Relaxed structures from a DFT study of N on O's site in amorphous InGaZnO4

They can include metastable forms and reference structures, such as a clean host or a free molecule. Learned potentials proposed many of the starting structures, and made any amorphous part.

A periodic cell (Ga24In24NO95Zn24, charge +1), relaxed in r2SCAN:
168
Lattice="12.9229 0 0 0 12.9229 0 0 0 12.9229" pbc="T T T"
O 5.795 0.689 0.134
Ga 11.229 1.995 0.065
O 9.697 2.979 0.125
O 8.514 8.347 0.128
Ga 6.977 4.995 0.248
Ga 12.736 10.786 0.321
O 1.576 4.004 0.648
In 3.78 0.446 0.688
O 8.765 5.508 0.716
O 11.262 9.855 0.789
O 10.867 0.226 0.892
O 6.438 10.464 0.943
Ga 9.642 7.091 1.037
Ga 3.359 4.169 1.188
O 4.675 8.127 1.291
In 6.752 8.42 1.271
O 3.418 11.087 1.329
O 8.049 12.882 1.481
Ga 0.136 0.716 1.675
O 12.097 2.366 1.709
O 6.881 3.772 1.732
O 0.341 11.788 1.696
Ga 1.764 6.954 1.818
O 2.047 0.885 1.937
Zn 6.586 1.138 1.889
In 12.814 4.379 1.945
In 9.158 3.859 1.993
Ga 5.173 11.078 2.07
O 3.198 5.842 2.169
Ga 9.654 0.002 2.285
O 4.981 12.838 2.521
O 10.352 7.645 2.614
O 2.188 8.571 2.638
Zn 2.109 11.8 2.579
Zn 10.866 9.548 2.66
O 3.66 3.293 2.8
O 0.367 6.289 2.816
O 7.218 7.276 2.878
Ga 4.003 8.452 2.932
O 10.944 4.489 2.957
O 10.346 11.515 3.27
O 9.578 1.558 3.355
O 5.043 9.899 3.442
O 12.734 0.75 3.609
Ga 6.703 3.694 3.635
In 2.092 2.185 3.72
O 6.487 1.825 3.757
Zn 3.814 5.03 3.822
Zn 11.066 6.3 3.821
In 11.464 2.425 3.875
O 0.507 3.493 3.884
O 8.444 4.267 3.944
O 12.221 9.709 4.113
Zn 1.255 9.338 4.167
Zn 4.982 0.637 4.34
Ga 6.237 6.723 4.259
O 1.582 11.253 4.293
O 5.674 4.974 4.393
O 4.491 7.419 4.353
In 12.364 11.873 4.508
Zn 0.988 6.271 4.734
O 8.217 9.761 4.672
Zn 8.182 1.367 4.772
O 3.209 0.998 4.883
Zn 6.298 9.858 4.894
Zn 9.285 11.319 4.893
O 2.746 5.502 5.395
O 12.212 5.708 5.482
O 10.233 7.517 5.514
O 1.546 7.999 5.566
O 4.687 11.936 5.594
Zn 9.274 3.953 5.661
Ga 8.596 8.326 5.735
Zn 11.567 8.899 5.683
O 6.878 7.564 5.813
O 11.067 2.954 5.882
Zn 12.891 3.907 5.942
Zn 3.395 7.381 5.913
O 8.241 12.666 5.892
In 2.573 12.234 5.974
O 7.796 2.759 6.052
O 10.885 11.709 6.08
N 5.462 10.841 6.329
O 1.732 3.014 6.373
O 0.555 12.835 6.397
Ga 2.918 4.346 6.82
Zn 10.976 6.179 6.896
Zn 6.702 12.093 7.004
O 2.347 10.47 7.056
O 4.573 3.688 7.297
Zn 1.22 8.974 7.263
O 12.258 9.515 7.339
O 9.688 4.789 7.455
O 8.526 8.759 7.546
Zn 4.131 10.073 7.551
Ga 7.669 2.199 7.741
O 4.211 7.865 7.667
In 9.551 12.5 7.656
In 0.978 1.609 7.781
In 12.433 11.619 7.752
O 2.892 0.579 7.88
O 6.286 0.961 7.926
In 6.519 7.903 7.922
O 12.792 3.584 8.109
In 10.863 2.863 8.19
O 9.294 1.515 8.268
In 4.428 1.899 8.335
O 2.378 5.42 8.255
O 12.014 0.893 8.537
O 11.275 7.174 8.477
Zn 5.779 4.521 8.639
O 6.934 6.035 8.627
In 10.359 9.087 8.636
O 7.746 11.848 8.723
Ga 8.58 5.065 8.948
Ga 3.027 7.048 8.905
O 10.606 11.193 8.866
O 7.496 3.514 9.008
O 1.449 8.031 9.006
Zn 0.848 4.689 9.261
O 4.126 10.826 9.334
O 0.838 11.706 9.492
Ga 12.684 7.496 9.609
In 2.885 12.491 9.817
Ga 6.495 12.875 9.777
O 6.273 8.643 9.899
O 4.692 3.49 10.007
O 4.765 0.727 10.09
O 1.52 1.46 10.077
O 10.188 3.779 10.062
Zn 8.224 10.718 10.229
O 9.065 8.986 10.339
O 11.907 8.973 10.4
In 12.596 0.416 10.519
O 12.799 5.915 10.529
O 8.954 6.034 10.472
O 3.844 6.5 10.454
Ga 5.202 10.02 10.557
Zn 0.388 10.237 10.59
O 7.399 1.136 10.845
O 1.892 4.314 10.946
Ga 3.726 4.707 10.934
O 6.425 11.355 10.997
In 8.776 2.616 11.098
In 7.671 7.516 11.092
O 10.588 1.113 11.294
In 10.728 5.381 11.438
In 5.612 2.201 11.597
O 11.987 11.613 11.699
O 7.051 3.73 11.849
O 4.039 9.274 11.785
O 2.922 12.254 11.923
In 1.732 2.43 11.966
In 10.338 9.163 12.004
O 9.039 11.213 11.983
Ga 0.854 5.416 12.179
Ga 10.341 12.399 12.177
O 1.182 9.921 12.357
O 0.088 1.302 12.52
In 4.091 7.178 12.496
O 10.84 7.156 12.531
O 6.357 6.706 12.556
Ga 2.905 10.504 12.56
O 3.659 2.388 12.717
O 4.279 4.988 12.686
O 12.184 4.618 12.761
Zn 7.234 11.954 12.838
O 1.813 6.848 12.877

A periodic cell (Ga24In24NO95Zn24, charge +1), relaxed in HSE06:
168
Lattice="12.9229 0 0 0 12.9229 0 0 0 12.9229" pbc="T T T"
O 5.784 0.698 0.131
Ga 11.221 1.981 0.073
O 8.508 8.347 0.128
O 9.688 2.957 0.154
Ga 6.994 5 0.242
Ga 12.748 10.78 0.297
In 3.776 0.445 0.668
O 1.567 4.011 0.652
O 8.778 5.516 0.711
O 11.279 9.847 0.763
O 10.872 0.214 0.894
Ga 9.652 7.098 1.023
O 6.432 10.448 0.959
Ga 3.342 4.196 1.194
O 4.687 8.105 1.288
In 6.755 8.412 1.275
O 3.41 11.088 1.314
O 8.059 12.865 1.478
Ga 0.125 0.705 1.669
O 12.099 2.358 1.704
O 6.901 3.805 1.729
O 0.356 11.788 1.657
Ga 1.759 6.949 1.827
O 2.04 0.884 1.922
Zn 6.585 1.1 1.889
In 12.81 4.364 1.945
In 9.165 3.885 1.989
Ga 5.152 11.064 2.062
O 3.194 5.85 2.186
Ga 9.66 12.909 2.286
O 4.968 12.825 2.508
O 10.372 7.637 2.594
O 2.198 8.555 2.649
Zn 10.886 9.546 2.643
Zn 2.102 11.805 2.57
O 3.649 3.305 2.79
O 0.373 6.267 2.823
O 10.952 4.476 2.95
O 7.215 7.308 2.897
Ga 4.012 8.425 2.927
O 10.329 11.486 3.259
O 9.592 1.516 3.375
O 5.023 9.892 3.433
O 12.692 0.716 3.587
Ga 6.717 3.689 3.62
O 6.48 1.825 3.745
In 2.097 2.184 3.677
Zn 3.828 5.029 3.832
Zn 11.099 6.295 3.801
In 11.46 2.405 3.869
O 0.503 3.454 3.874
O 8.461 4.229 3.939
O 12.227 9.715 4.114
Zn 1.264 9.346 4.17
Zn 4.954 0.642 4.322
Ga 6.25 6.723 4.272
O 1.571 11.267 4.29
O 5.695 4.973 4.373
O 4.506 7.415 4.359
In 12.36 11.865 4.519
O 8.192 9.765 4.719
Zn 8.175 1.366 4.77
Zn 0.994 6.276 4.754
O 3.177 1.005 4.864
Zn 6.276 9.889 4.89
Zn 9.28 11.316 4.886
O 2.754 5.493 5.408
O 12.215 5.705 5.483
O 10.23 7.541 5.523
O 1.559 8.006 5.571
O 4.664 11.954 5.596
Zn 9.281 3.926 5.672
Zn 11.562 8.924 5.69
O 6.891 7.529 5.839
Ga 8.586 8.323 5.753
O 11.073 2.943 5.87
Zn 12.877 3.89 5.94
Zn 3.405 7.376 5.917
O 8.245 12.662 5.894
In 2.554 12.25 5.969
O 7.794 2.751 6.056
O 10.887 11.71 6.073
N 5.431 10.893 6.308
O 1.712 3.027 6.418
O 0.548 12.84 6.412
Ga 2.91 4.344 6.837
Zn 10.963 6.187 6.89
O 2.351 10.489 7.043
Zn 6.705 12.099 7.01
O 4.554 3.675 7.32
Zn 1.224 8.996 7.262
O 12.266 9.543 7.34
O 9.696 4.781 7.471
O 8.522 8.743 7.565
Zn 4.129 10.101 7.552
In 9.544 12.499 7.639
Ga 7.675 2.193 7.743
O 4.218 7.866 7.677
In 0.973 1.608 7.798
In 12.424 11.634 7.76
O 2.888 0.594 7.892
O 6.287 0.97 7.935
In 6.528 7.879 7.936
O 12.773 3.572 8.14
O 9.31 1.512 8.233
In 10.859 2.864 8.214
In 4.431 1.891 8.342
O 2.381 5.427 8.265
O 11.289 7.201 8.459
O 12.022 0.892 8.556
O 6.931 6.02 8.63
In 10.356 9.088 8.638
Zn 5.78 4.502 8.652
O 7.747 11.864 8.723
O 10.588 11.189 8.837
Ga 3.028 7.055 8.909
O 7.501 3.511 8.999
Ga 8.573 5.059 8.951
O 1.451 8.034 9
Zn 0.846 4.694 9.262
O 4.127 10.827 9.347
O 0.84 11.72 9.486
Ga 12.686 7.51 9.601
In 2.888 12.496 9.815
Ga 6.503 12.884 9.787
O 6.285 8.635 9.902
O 4.685 3.492 10.027
O 4.771 0.728 10.086
O 1.521 1.461 10.09
O 10.175 3.772 10.089
Zn 8.237 10.729 10.224
O 9.071 8.99 10.343
O 11.905 8.982 10.392
In 12.608 0.427 10.526
O 12.796 5.931 10.525
O 8.959 6.041 10.462
O 3.827 6.502 10.464
Ga 5.213 10.017 10.554
Zn 0.39 10.244 10.573
O 7.398 1.159 10.839
Ga 3.713 4.709 10.942
O 1.88 4.318 10.957
O 6.437 11.352 10.991
In 8.772 2.622 11.137
In 7.684 7.518 11.098
O 10.589 1.112 11.307
In 10.74 5.396 11.417
In 5.607 2.201 11.598
O 12 11.628 11.689
O 4.057 9.276 11.79
O 7.047 3.723 11.858
O 2.938 12.249 11.91
In 1.727 2.438 11.967
In 10.339 9.163 11.995
O 9.059 11.213 11.977
Ga 0.847 5.427 12.183
Ga 10.357 12.398 12.176
O 1.195 9.927 12.332
O 0.084 1.321 12.51
O 6.368 6.699 12.547
In 4.096 7.179 12.492
O 10.824 7.165 12.505
Ga 2.913 10.505 12.545
O 3.645 2.378 12.702
O 4.255 5 12.69
O 12.177 4.654 12.768
Zn 7.249 11.919 12.849
O 1.811 6.845 12.891

A periodic cell (Ga24In24NO95Zn24, net moment 1 μB), relaxed in r2SCAN:
168
Lattice="12.9229 0 0 0 12.9229 0 0 0 12.9229" pbc="T T T"
O 1.806 6.853 0.007
O 5.805 0.707 0.111
Ga 11.206 1.951 0.065
O 9.709 2.987 0.102
O 8.504 8.352 0.086
Ga 7.002 5.021 0.222
Ga 12.705 10.814 0.276
O 8.821 5.523 0.639
In 3.791 0.454 0.689
O 1.572 3.998 0.685
O 11.227 9.891 0.743
O 10.832 0.188 0.845
Ga 9.661 7.13 0.995
O 6.421 10.446 0.963
Ga 3.353 4.17 1.228
O 4.691 8.129 1.345
In 6.771 8.401 1.268
O 3.4 11.084 1.321
O 8.056 12.838 1.442
Ga 0.144 0.718 1.686
O 12.071 2.342 1.708
O 6.914 3.805 1.683
O 0.346 11.793 1.66
O 2.042 0.899 1.938
Zn 6.602 1.092 1.864
Ga 1.776 6.953 1.873
In 9.178 3.899 1.955
In 12.816 4.367 1.973
Ga 5.143 11.053 2.079
O 3.205 5.837 2.215
Ga 9.653 12.877 2.266
O 4.974 12.834 2.489
O 10.372 7.678 2.568
Zn 10.903 9.574 2.634
Zn 2.107 11.807 2.571
O 2.248 8.535 2.716
O 3.65 3.28 2.829
O 0.36 6.291 2.846
O 7.227 7.177 2.807
O 10.946 4.502 2.956
Ga 4.07 8.413 3.018
O 9.584 1.497 3.348
O 10.327 11.47 3.253
O 4.958 9.967 3.521
O 12.728 0.735 3.612
Ga 6.715 3.689 3.574
O 6.519 1.83 3.692
In 2.086 2.173 3.754
Zn 11.083 6.339 3.799
In 11.435 2.404 3.875
O 0.482 3.458 3.89
O 8.458 4.237 3.905
Zn 3.83 5.019 3.862
O 12.276 9.753 4.095
Zn 1.316 9.367 4.205
Zn 5.042 0.644 4.325
Ga 6.358 6.672 4.298
O 1.661 11.276 4.307
O 5.684 4.94 4.351
O 4.618 7.43 4.453
In 12.415 11.878 4.557
O 8.047 9.8 4.677
Zn 8.182 1.348 4.753
Zn 0.971 6.313 4.775
O 3.235 0.969 4.861
Zn 9.243 11.27 4.858
Zn 6.094 10.221 5.054
O 2.723 5.516 5.397
O 10.313 7.58 5.403
O 12.211 5.688 5.483
Zn 9.243 3.992 5.649
O 1.535 8.024 5.604
Ga 8.609 8.329 5.624
O 5.102 12.067 5.595
Zn 11.619 8.946 5.681
O 7.265 7.085 5.833
O 8.154 12.624 5.847
O 11.04 2.948 5.875
Zn 12.873 3.901 5.941
Zn 3.408 7.378 5.942
O 7.806 2.745 6.025
O 10.848 11.752 6.05
In 2.742 12.217 5.978
O 1.744 3.017 6.348
O 0.629 12.787 6.398
Ga 2.87 4.391 6.848
Zn 10.945 6.232 6.842
N 5.813 9.647 6.869
Zn 6.458 12.236 6.891
O 2.512 10.435 6.978
O 4.545 3.799 7.35
Zn 1.26 9.042 7.299
O 12.301 9.602 7.329
O 9.682 4.822 7.431
O 8.704 8.787 7.436
In 9.376 12.437 7.606
In 0.998 1.594 7.739
Ga 7.655 2.249 7.733
O 4.05 7.725 7.726
Zn 4.154 9.922 7.729
In 12.345 11.706 7.748
In 6.66 8.005 7.838
O 2.934 0.612 7.872
O 6.245 1.061 7.953
O 12.775 3.544 8.086
O 9.255 1.482 8.248
In 10.839 2.831 8.161
O 2.249 5.381 8.299
In 4.407 2.001 8.384
O 11.304 7.192 8.429
O 12.034 0.904 8.519
In 10.402 9.119 8.603
O 7.517 11.785 8.601
Zn 5.77 4.657 8.668
O 6.943 6.186 8.777
O 10.521 11.245 8.84
O 7.479 3.61 8.945
Ga 8.586 5.133 8.918
Ga 2.917 6.997 8.954
O 1.399 8.081 9.058
Zn 0.755 4.634 9.309
O 4.046 10.839 9.422
O 0.829 11.724 9.46
Ga 12.65 7.49 9.624
In 2.865 12.54 9.833
Ga 6.448 12.9 9.76
O 4.702 3.548 10.036
O 10.221 3.759 10.047
O 6.325 8.748 9.953
O 4.735 0.77 10.108
O 1.525 1.477 10.081
Zn 8.064 10.611 10.135
O 9.055 8.96 10.269
O 11.884 9.001 10.372
In 12.595 0.43 10.507
O 8.986 6.018 10.481
O 3.755 6.5 10.516
Zn 0.406 10.228 10.537
O 12.776 5.916 10.556
Ga 5.177 10.033 10.606
O 7.39 1.176 10.777
O 1.856 4.306 10.987
Ga 3.69 4.711 10.986
In 7.636 7.483 11.022
O 6.385 11.407 11.01
In 8.789 2.626 11.069
O 10.572 1.11 11.269
In 10.707 5.363 11.486
In 5.624 2.23 11.602
O 11.966 11.627 11.649
O 7.074 3.751 11.82
O 4.023 9.278 11.835
In 10.296 9.186 11.95
O 9 11.195 11.88
O 2.89 12.283 11.941
In 1.725 2.426 11.998
Ga 10.299 12.381 12.112
Ga 0.84 5.438 12.211
O 1.157 9.937 12.325
O 0.073 1.303 12.512
O 6.348 6.706 12.54
In 4.082 7.187 12.544
O 10.862 7.194 12.495
Ga 2.873 10.523 12.557
O 3.659 2.398 12.723
O 4.265 4.993 12.727
O 12.18 4.649 12.808
Zn 7.233 11.906 12.821

A periodic cell (Ga24In24NO95Zn24, net moment 1 μB), relaxed in HSE06:
168
Lattice="12.9229 0 0 0 12.9229 0 0 0 12.9229" pbc="T T T"
O 1.801 6.848 0.012
O 5.79 0.723 0.109
Ga 11.204 1.945 0.075
O 9.695 2.955 0.142
O 8.5 8.355 0.086
Ga 7.015 5.024 0.219
Ga 12.73 10.798 0.255
O 8.829 5.529 0.636
In 3.788 0.454 0.674
O 1.559 4.005 0.684
O 11.257 9.874 0.72
O 10.855 0.18 0.862
Ga 9.67 7.135 0.978
O 6.426 10.434 0.985
Ga 3.332 4.196 1.231
O 4.698 8.109 1.334
In 6.77 8.395 1.27
O 3.402 11.083 1.312
O 8.072 12.849 1.421
O 0.37 11.787 1.623
Ga 0.131 0.7 1.683
O 12.081 2.337 1.706
O 6.931 3.833 1.686
O 2.037 0.895 1.931
Zn 6.602 1.073 1.859
Ga 1.768 6.949 1.872
In 9.183 3.922 1.955
In 12.811 4.354 1.974
Ga 5.132 11.042 2.079
O 3.198 5.844 2.224
Ga 9.656 12.869 2.265
O 10.389 7.675 2.546
O 4.969 12.824 2.475
Zn 10.906 9.583 2.619
Zn 2.104 11.809 2.564
O 2.25 8.526 2.712
O 3.633 3.293 2.819
O 0.365 6.271 2.846
O 7.223 7.206 2.82
O 10.952 4.491 2.952
Ga 4.07 8.396 3.005
O 10.285 11.441 3.234
O 9.598 1.465 3.366
O 4.949 9.951 3.512
O 12.686 0.698 3.592
Ga 6.726 3.687 3.566
O 6.513 1.83 3.683
In 2.098 2.166 3.72
Zn 11.098 6.338 3.785
In 11.435 2.385 3.868
O 0.481 3.417 3.88
O 8.474 4.201 3.902
Zn 3.839 5.024 3.867
O 12.276 9.776 4.096
Zn 1.312 9.373 4.19
Zn 5.026 0.632 4.313
O 5.699 4.941 4.333
Ga 6.358 6.677 4.301
O 1.662 11.285 4.308
O 4.611 7.415 4.442
In 12.43 11.879 4.59
Zn 8.181 1.364 4.749
O 8.041 9.808 4.716
Zn 0.968 6.309 4.784
O 3.217 0.965 4.853
Zn 9.239 11.28 4.856
Zn 6.076 10.218 5.06
O 2.719 5.5 5.405
O 10.32 7.593 5.399
O 12.212 5.678 5.488
O 1.525 8.032 5.595
Ga 8.613 8.327 5.624
O 5.108 12.064 5.597
Zn 9.259 3.964 5.657
Zn 11.621 8.965 5.68
O 7.271 7.089 5.826
O 11.043 2.93 5.865
Zn 12.855 3.879 5.939
Zn 3.397 7.368 5.933
O 8.17 12.641 5.853
O 7.802 2.747 6.033
In 2.727 12.227 5.983
O 10.854 11.759 6.051
O 1.717 3.016 6.385
O 0.622 12.788 6.413
Zn 10.941 6.238 6.841
Ga 2.847 4.384 6.861
N 5.797 9.608 6.876
Zn 6.468 12.301 6.877
O 2.504 10.463 6.989
Zn 1.261 9.052 7.292
O 12.301 9.621 7.33
O 4.512 3.785 7.367
O 8.721 8.764 7.442
O 9.69 4.816 7.45
In 9.383 12.454 7.597
Ga 7.659 2.26 7.74
O 3.989 7.738 7.725
Zn 4.13 9.899 7.746
In 0.989 1.588 7.758
In 6.699 8.019 7.846
In 12.341 11.712 7.762
O 2.929 0.624 7.884
O 6.244 1.085 7.958
O 12.753 3.526 8.113
O 9.265 1.494 8.228
In 10.832 2.84 8.197
O 2.231 5.383 8.305
In 4.404 1.996 8.396
O 11.309 7.213 8.42
O 12.039 0.894 8.543
In 10.404 9.125 8.604
O 7.53 11.816 8.604
Zn 5.755 4.648 8.66
O 6.925 6.182 8.727
O 10.505 11.243 8.818
O 7.474 3.624 8.936
Ga 8.55 5.157 8.894
Ga 2.89 6.997 8.96
O 1.383 8.089 9.064
Zn 0.744 4.632 9.314
O 4.068 10.845 9.432
O 0.836 11.729 9.46
Ga 12.64 7.499 9.625
In 2.874 12.536 9.831
Ga 6.46 12.908 9.77
O 4.69 3.55 10.049
O 6.34 8.727 9.962
O 4.745 0.768 10.101
O 1.529 1.469 10.094
O 10.229 3.738 10.098
Zn 8.108 10.651 10.134
O 9.065 8.976 10.272
O 11.882 9.012 10.369
In 12.609 0.431 10.519
O 8.975 6.024 10.457
O 3.729 6.497 10.52
Zn 0.429 10.216 10.52
O 12.767 5.925 10.554
Ga 5.205 10.03 10.6
O 7.388 1.205 10.767
O 1.84 4.306 10.996
Ga 3.672 4.71 10.992
In 7.661 7.501 11.045
O 6.412 11.403 11.008
In 8.788 2.632 11.116
O 10.577 1.105 11.293
In 10.714 5.376 11.455
In 5.619 2.232 11.599
O 11.986 11.635 11.648
O 7.069 3.742 11.834
O 4.052 9.28 11.835
In 10.303 9.192 11.943
O 9.033 11.196 11.889
O 2.914 12.276 11.932
In 1.72 2.43 11.998
Ga 10.329 12.379 12.13
Ga 0.829 5.441 12.217
O 1.184 9.935 12.304
O 0.072 1.319 12.505
O 6.359 6.699 12.532
In 4.088 7.188 12.532
O 10.836 7.199 12.459
Ga 2.896 10.521 12.546
O 3.644 2.39 12.71
O 4.242 5.003 12.727
O 12.164 4.681 12.816
Zn 7.252 11.875 12.833

A periodic cell (Ga24In24NO95Zn24, charge -1), relaxed in r2SCAN:
168
Lattice="12.9229 0 0 0 12.9229 0 0 0 12.9229" pbc="T T T"
O 5.795 0.718 0.125
Ga 11.176 1.96 0.057
O 9.659 2.956 0.129
O 8.507 8.36 0.067
Ga 6.976 5.039 0.219
Ga 12.731 10.776 0.28
O 8.807 5.528 0.603
In 3.787 0.466 0.69
O 1.567 4.011 0.675
O 11.258 9.846 0.745
O 10.856 0.184 0.883
Ga 9.658 7.125 0.965
O 6.433 10.469 0.99
Ga 3.358 4.187 1.192
In 6.767 8.416 1.236
O 4.683 8.151 1.306
O 3.41 11.095 1.332
O 8.065 12.861 1.418
Ga 0.082 0.69 1.643
O 12.043 2.359 1.697
O 6.902 3.826 1.687
O 0.357 11.77 1.654
O 1.999 0.91 1.867
Zn 6.593 1.077 1.883
In 9.156 3.93 1.945
Ga 1.777 6.954 1.857
In 12.79 4.376 1.951
Ga 5.151 11.077 2.106
O 3.213 5.848 2.202
Ga 9.642 12.868 2.286
O 10.367 7.661 2.542
O 4.963 12.85 2.521
Zn 10.88 9.562 2.638
Zn 2.108 11.848 2.577
O 7.191 7.118 2.726
O 2.248 8.536 2.703
O 3.652 3.284 2.778
O 0.363 6.293 2.834
O 10.929 4.514 2.949
Ga 4.069 8.407 2.983
O 10.297 11.435 3.243
O 9.561 1.454 3.403
O 4.981 9.948 3.517
O 12.683 0.717 3.567
Ga 6.72 3.668 3.581
O 6.51 1.821 3.703
In 2.048 2.194 3.651
Zn 3.831 4.994 3.837
Zn 11.101 6.335 3.787
In 11.413 2.395 3.861
O 0.455 3.465 3.861
O 8.452 4.251 3.905
O 12.281 9.745 4.082
Zn 1.332 9.385 4.2
O 5.678 4.917 4.348
Ga 6.377 6.631 4.254
O 1.657 11.289 4.304
Zn 5.009 0.668 4.391
O 4.654 7.442 4.419
O 8.145 9.657 4.594
In 12.42 11.877 4.558
O 3.144 0.998 4.766
Zn 8.129 1.261 4.798
Zn 0.999 6.316 4.763
Zn 9.229 11.212 4.864
Zn 6.162 9.803 5.013
O 2.751 5.514 5.379
O 10.383 7.52 5.38
O 12.262 5.674 5.486
Zn 9.261 3.954 5.635
O 1.571 8.028 5.584
Ga 8.68 8.237 5.622
Zn 11.648 8.932 5.67
O 7.259 7.082 5.788
O 4.929 12.302 5.799
O 11.052 2.95 5.867
Zn 12.884 3.886 5.928
Zn 3.449 7.377 5.915
O 8.117 12.522 5.854
O 7.818 2.721 6.019
O 10.847 11.738 6.038
In 2.755 12.271 5.985
O 1.731 3.033 6.358
O 0.612 12.814 6.386
Ga 2.883 4.383 6.831
Zn 11.009 6.208 6.851
N 5.949 9.856 6.887
Zn 6.45 11.786 6.876
O 2.467 10.478 6.99
O 4.556 3.776 7.313
Zn 1.284 9.044 7.287
O 12.316 9.588 7.318
O 9.692 4.833 7.416
O 8.775 8.689 7.423
Zn 4.184 9.978 7.562
In 9.377 12.44 7.603
In 0.984 1.614 7.75
Ga 7.657 2.241 7.735
O 4.089 7.727 7.693
In 12.365 11.705 7.734
In 6.624 8.129 7.804
O 2.896 0.653 7.888
O 6.293 1.044 7.998
O 12.768 3.566 8.093
O 9.273 1.497 8.234
In 10.842 2.847 8.192
In 4.451 1.959 8.33
O 2.279 5.383 8.286
O 11.337 7.181 8.435
O 12.031 0.915 8.526
Zn 5.753 4.665 8.632
In 10.432 9.122 8.596
O 6.889 6.238 8.677
O 7.634 11.813 8.688
Ga 8.506 5.232 8.798
O 10.565 11.246 8.823
O 7.499 3.65 8.913
Ga 2.955 7.008 8.918
O 1.432 8.08 9.041
Zn 0.787 4.639 9.299
O 4.052 10.844 9.356
O 0.83 11.734 9.463
Ga 12.689 7.499 9.613
Ga 6.486 0.009 9.724
In 2.88 12.537 9.819
O 4.708 3.557 10.004
O 6.34 8.761 9.958
O 4.739 0.776 10.104
O 1.503 1.474 10.105
O 10.324 3.7 10.127
Zn 8.089 10.629 10.168
O 9.08 8.969 10.261
O 8.969 6.003 10.404
O 11.914 9.001 10.369
In 12.58 0.423 10.511
O 12.803 5.925 10.546
O 3.763 6.503 10.493
Zn 0.43 10.236 10.534
Ga 5.178 10.065 10.55
O 7.394 1.201 10.8
O 1.866 4.304 10.982
Ga 3.699 4.711 10.961
In 7.656 7.495 11.001
O 6.38 11.432 11.007
In 8.771 2.675 11.069
O 10.561 1.086 11.293
In 10.729 5.384 11.409
In 5.613 2.226 11.585
O 11.972 11.611 11.67
O 7.043 3.773 11.815
O 4.04 9.302 11.804
In 10.312 9.2 11.941
O 9.017 11.177 11.921
O 2.899 12.29 11.938
In 1.715 2.418 12.001
Ga 0.847 5.435 12.204
Ga 10.31 12.37 12.151
O 1.189 9.927 12.317
O 10.842 7.19 12.449
O 0.051 1.306 12.518
O 6.348 6.727 12.511
In 4.088 7.212 12.499
Ga 2.901 10.535 12.558
O 3.657 2.415 12.713
O 4.272 5.014 12.704
O 12.17 4.675 12.796
Zn 7.211 11.928 12.81
O 1.81 6.858 12.915
